Relaxed crystal structures

Ra2Ac2O5 (Cmce), relaxed in HSE06:
{"group": "Cmce", "cell": {"a": 13.331, "b": 7.187, "c": 7.211}, "sites": [["Ra", "8d", 0.2061, 0, 0], ["Ac", "8f", 0, 0.1691, 0.6676], ["O", "4a", 0, 0, 0], ["O", "16g", 0.122, 0.1579, 0.347]]}

Sr2Ac2O5 (Cmce), relaxed in HSE06:
{"group": "Cmce", "cell": {"a": 12.329, "b": 7.016, "c": 7.087}, "sites": [["Sr", "8d", 0.2088, 0, 0], ["Ac", "8f", 0, 0.1676, 0.6671], ["O", "4a", 0, 0, 0], ["O", "16g", 0.1321, 0.1572, 0.353]]}
